Relaxed structures from a DFT study of Ti substituting for Ni at the Σ3 (112)[1-10] symmetric tilt grain boundary in CsCl-type NiAl

They can include metastable forms and reference structures, such as a clean host or a free molecule. Learned potentials proposed many of the starting structures, and made any amorphous part.

A bicrystal and its third vector (Al88Ni87Ti), relaxed in r2SCAN:
176
Lattice="8.0999 4.9602 0 -8.0999 4.9602 0 0 0 26.0261" pbc="T T T"
Al -1.012 0.851 0
Ni -5.062 3.336 0
Ni -1.014 3.336 0
Ni 3.039 3.336 0
Al -5.064 5.811 0
Al -1.011 5.812 0
Al 3.036 5.811 0
Ni -1.014 8.296 0
Al -3.038 2.494 1.302
Al 1.012 2.498 1.306
Ni -7.09 4.944 1.263
Ni -3.038 4.942 1.261
Ni 1.014 4.944 1.263
Ni 5.063 4.941 1.261
Al -3.037 7.456 1.307
Al 1.012 7.458 1.306
Ni -1.014 1.661 2.355
Al -5.065 4.152 2.38
Al -1.011 4.152 2.38
Al 3.038 4.152 2.386
Ni -5.064 6.621 2.354
Ni -1.012 6.621 2.354
Ni 3.038 6.621 2.354
Al -1.013 9.112 2.387
Al 1.01 0.848 3.565
Ni -3.037 3.338 3.568
Ni 1.012 3.344 3.585
Ni 5.062 3.337 3.589
Al -3.038 5.804 3.557
Al 1.014 5.808 3.565
Al 5.062 5.801 3.56
Ni 1.013 8.305 3.584
Al -1.013 2.502 4.724
Al 3.033 2.504 4.729
Ni -5.064 4.991 4.724
Ni -1.012 4.99 4.724
Ni 3.039 4.99 4.739
Ni 7.085 4.989 4.739
Al -1.009 7.464 4.729
Al 3.038 7.463 4.723
Ni 1.006 1.697 5.894
Al -3.038 4.147 5.884
Al 1.011 4.164 5.918
Al 5.062 4.154 5.92
Ni -3.038 6.638 5.877
Ni 5.062 6.637 5.876
Ni 1.019 6.656 5.892
Al 1.014 9.125 5.917
Al -1.015 0.831 7.077
Ni -5.054 3.302 7.085
Ni -1.02 3.302 7.086
Ni 3.033 3.307 7.098
Al -5.069 5.795 7.06
Al -1.007 5.795 7.06
Al 3.04 5.791 7.077
Ni -1.008 8.268 7.099
Al -3.038 2.466 8.244
Ni -3.038 4.935 8.179
Al -3.038 7.442 8.24
Al 1.002 2.499 8.261
Ni 5.062 4.938 8.268
Ni -7.083 4.977 8.256
Ni 1.007 4.978 8.257
Al 1.023 7.459 8.26
Ni -1.019 1.645 9.417
Al -5.062 4.136 9.408
Al -1.013 4.136 9.409
Al 3.028 4.144 9.428
Ni -5.082 6.612 9.395
Ni -0.993 6.612 9.394
Ni 3.043 6.604 9.416
Al -1.003 9.105 9.427
Al -3.037 5.757 10.448
Al 1.021 0.84 10.612
Ni -3.037 3.286 10.596
Ni 5.062 3.284 10.637
Al 1.004 5.8 10.612
Al 5.062 5.764 10.606
Ni 0.979 3.347 10.658
Ni 1.045 8.308 10.657
Al -1.016 2.472 11.695
Al 2.984 2.531 11.682
Ni -4.997 5.01 11.736
Ni -1.077 5.011 11.736
Ni 3.019 5.015 11.741
Ni 7.108 5.015 11.74
Al 3.04 7.433 11.695
Al -0.96 7.492 11.681
Ni 0.999 1.658 13.012
Al -3.037 3.876 13.012
Al 5.062 4.106 13.013
Al 0.967 4.152 13.013
Ti -3.039 6.393 13.013
Ni 5.061 6.499 13.012
Ni 1.022 6.617 13.011
Al 1.058 9.113 13.013
Al -1.017 2.472 14.331
Al 2.983 2.531 14.345
Ni -4.997 5.01 14.288
Ni -1.079 5.009 14.289
Ni 3.018 5.014 14.284
Ni 7.106 5.014 14.283
Al 3.039 7.432 14.33
Al -0.961 7.491 14.344
Al 1.021 0.839 15.413
Ni -3.039 3.287 15.429
Ni 0.978 3.347 15.368
Ni 5.061 3.284 15.388
Al 1.003 5.8 15.413
Al 5.062 5.764 15.418
Ni 1.044 8.307 15.368
Al -3.037 5.757 15.579
Ni -1.019 1.645 16.609
Al -5.062 4.136 16.617
Al -1.014 4.136 16.617
Al 3.027 4.144 16.597
Ni -5.083 6.611 16.633
Ni -0.993 6.613 16.632
Ni 3.042 6.605 16.609
Al -1.003 9.105 16.597
Al -3.038 2.467 17.781
Al 1.001 2.499 17.765
Ni -3.038 4.935 17.847
Ni 5.062 4.938 17.758
Ni -7.082 4.978 17.77
Ni 1.008 4.978 17.77
Al -3.037 7.442 17.786
Al 1.023 7.459 17.765
Al -1.015 0.831 18.949
Ni -5.054 3.302 18.94
Ni -1.021 3.302 18.94
Ni 3.033 3.308 18.927
Al 3.039 5.792 18.949
Ni -1.007 8.268 18.927
Al -5.069 5.795 18.966
Al -1.007 5.795 18.965
Ni 1.005 1.695 20.132
Al -3.038 4.147 20.141
Al 1.011 4.164 20.108
Al 5.062 4.153 20.106
Ni -3.038 6.637 20.149
Ni 5.062 6.636 20.149
Ni 1.018 6.656 20.132
Al 1.013 9.124 20.108
Al -1.013 2.502 21.303
Al 3.033 2.504 21.297
Ni -5.065 4.99 21.301
Ni -1.012 4.99 21.301
Ni 3.039 4.989 21.286
Ni 7.085 4.99 21.286
Al -1.009 7.464 21.297
Al 3.037 7.462 21.303
Ni 1.012 3.344 22.441
Ni 5.062 3.337 22.436
Ni 1.012 8.304 22.441
Al 1.01 0.847 22.461
Ni -3.038 3.337 22.457
Al -3.038 5.803 22.469
Al 1.014 5.808 22.461
Al 5.062 5.801 22.466
Al -5.065 4.152 23.646
Al -1.011 4.152 23.646
Al 3.037 4.152 23.64
Al -1.013 9.112 23.639
Ni -1.014 1.661 23.672
Ni -5.064 6.621 23.672
Ni -1.012 6.621 23.672
Ni 3.039 6.621 23.671
Al -3.038 2.494 24.724
Al 1.012 2.498 24.72
Al -3.037 7.456 24.719
Al 1.012 7.458 24.72
Ni -7.09 4.944 24.763
Ni -3.038 4.942 24.765
Ni 1.014 4.944 24.763
Ni 5.063 4.941 24.765

A bicrystal and its third vector (Al44Ni43Ti), relaxed in r2SCAN:
88
Lattice="4.05 4.9602 -0.0001 -4.05 4.9602 -0.0001 0 -0.0004 26.0831" pbc="T T T"
Ni -1.013 3.316 0.001
Al -1.014 5.792 0.001
Al 3.039 5.792 0.001
Ni -1.012 8.277 0.001
Al 1.012 2.479 1.307
Ni -3.038 4.924 1.263
Ni 1.012 4.927 1.262
Al 1.012 7.439 1.307
Ni -1.012 1.644 2.355
Al -1.012 4.135 2.383
Al 3.036 4.135 2.383
Ni -1.013 6.604 2.355
Ni 1.012 3.323 3.585
Al -3.038 5.791 3.563
Al 1.012 5.791 3.561
Ni 1.012 8.288 3.58
Al -1.012 2.492 4.725
Ni -1.008 4.979 4.728
Ni 3.033 4.979 4.728
Al -1.013 7.452 4.725
Ni 1.012 1.68 5.89
Al -3.038 4.149 5.898
Al 1.012 4.153 5.915
Ni 1.012 6.639 5.882
Ni -1.012 3.306 7.084
Al -1.006 5.792 7.066
Al 3.031 5.792 7.066
Ni -1.013 8.266 7.084
Al 1.012 2.491 8.248
Ni -3.038 4.957 8.202
Al 1.013 7.446 8.244
Ni 1.012 4.952 8.263
Ni -1.034 1.651 9.405
Al -1.008 4.14 9.415
Al 3.033 4.14 9.415
Ni -0.991 6.612 9.405
Al -3.037 5.779 10.467
Al 1.012 5.776 10.618
Ni 1.012 8.271 10.611
Ni 1.012 3.326 10.677
Al -1.05 2.509 11.694
Al -0.975 7.469 11.694
Ni -1.075 5.017 11.756
Ni 3.1 5.018 11.756
Ti 1.012 1.427 13.043
Al -3.038 3.884 13.043
Al 1.012 4.107 13.043
Ni 1.012 6.497 13.043
Ni -1.075 5.016 14.33
Ni 3.1 5.017 14.33
Al -1.05 2.508 14.392
Al -0.975 7.468 14.392
Ni 1.012 3.325 15.409
Al 1.012 5.775 15.468
Ni 1.012 8.27 15.475
Al -3.038 5.778 15.618
Ni -1.034 1.65 16.682
Al -1.008 4.139 16.671
Al 3.033 4.139 16.671
Ni -0.991 6.611 16.681
Al 1.012 2.49 17.838
Ni 1.012 4.951 17.823
Al 1.012 7.444 17.843
Ni -3.038 4.956 17.884
Ni -1.012 3.304 19.002
Al -1.006 5.79 19.019
Al 3.031 5.79 19.019
Ni -1.014 8.265 19.002
Ni 1.012 1.679 20.196
Al -3.038 4.148 20.188
Al 1.012 4.152 20.171
Ni 1.012 6.638 20.204
Al -1.012 2.491 21.361
Ni -1.008 4.978 21.358
Ni 3.033 4.978 21.358
Al -1.013 7.451 21.361
Ni 1.012 3.322 22.502
Al -3.038 5.79 22.523
Al 1.012 5.79 22.525
Ni 1.012 8.287 22.506
Ni -1.012 1.643 23.731
Al -1.012 4.134 23.703
Al 3.036 4.134 23.703
Ni -1.013 6.603 23.731
Al 1.012 2.478 24.779
Ni -3.038 4.923 24.823
Ni 1.012 4.926 24.824
Al 1.012 7.438 24.779

A bicrystal and its third vector (Al22Ni21Ti), relaxed in r2SCAN:
44
Lattice="4.05 0 0 0 4.9602 0.0007 0 0.0038 26.2113" pbc="T T T"
Al 3.038 0.843 0
Ni 3.038 3.327 0
Al 1.013 2.49 1.304
Ni 1.013 4.936 1.261
Ni 3.038 1.654 2.355
Al 3.038 4.146 2.378
Al 1.013 0.845 3.559
Ni 1.013 3.338 3.579
Ni 3.038 0.031 4.721
Al 3.038 2.505 4.719
Ni 1.013 1.701 5.882
Al 1.013 4.171 5.899
Al 3.038 0.853 7.059
Ni 3.038 3.333 7.069
Ni 1.013 0.006 8.22
Al 1.013 2.507 8.242
Ni 3.038 1.67 9.386
Al 3.038 4.149 9.416
Al 1.013 0.824 10.5
Ni 1.013 3.328 10.678
Al 3.038 2.501 11.708
Ni 3.038 0.031 11.787
Ti 1.013 1.306 13.105
Al 1.013 3.821 13.105
Ni 3.037 0.031 14.424
Al 3.038 2.502 14.503
Ni 1.013 3.329 15.533
Al 1.013 0.825 15.711
Ni 3.038 1.671 16.826
Al 3.038 4.15 16.796
Ni 1.013 0.007 17.99
Al 1.013 2.508 17.969
Ni 3.038 3.335 19.143
Al 3.038 0.855 19.152
Ni 1.013 1.703 20.33
Al 1.013 4.173 20.313
Ni 3.038 0.032 21.49
Al 3.038 2.506 21.492
Ni 1.013 3.339 22.632
Al 1.013 0.846 22.652
Al 3.038 4.148 23.833
Ni 3.038 1.656 23.855
Al 1.013 2.49 24.907
Ni 1.013 4.937 24.952
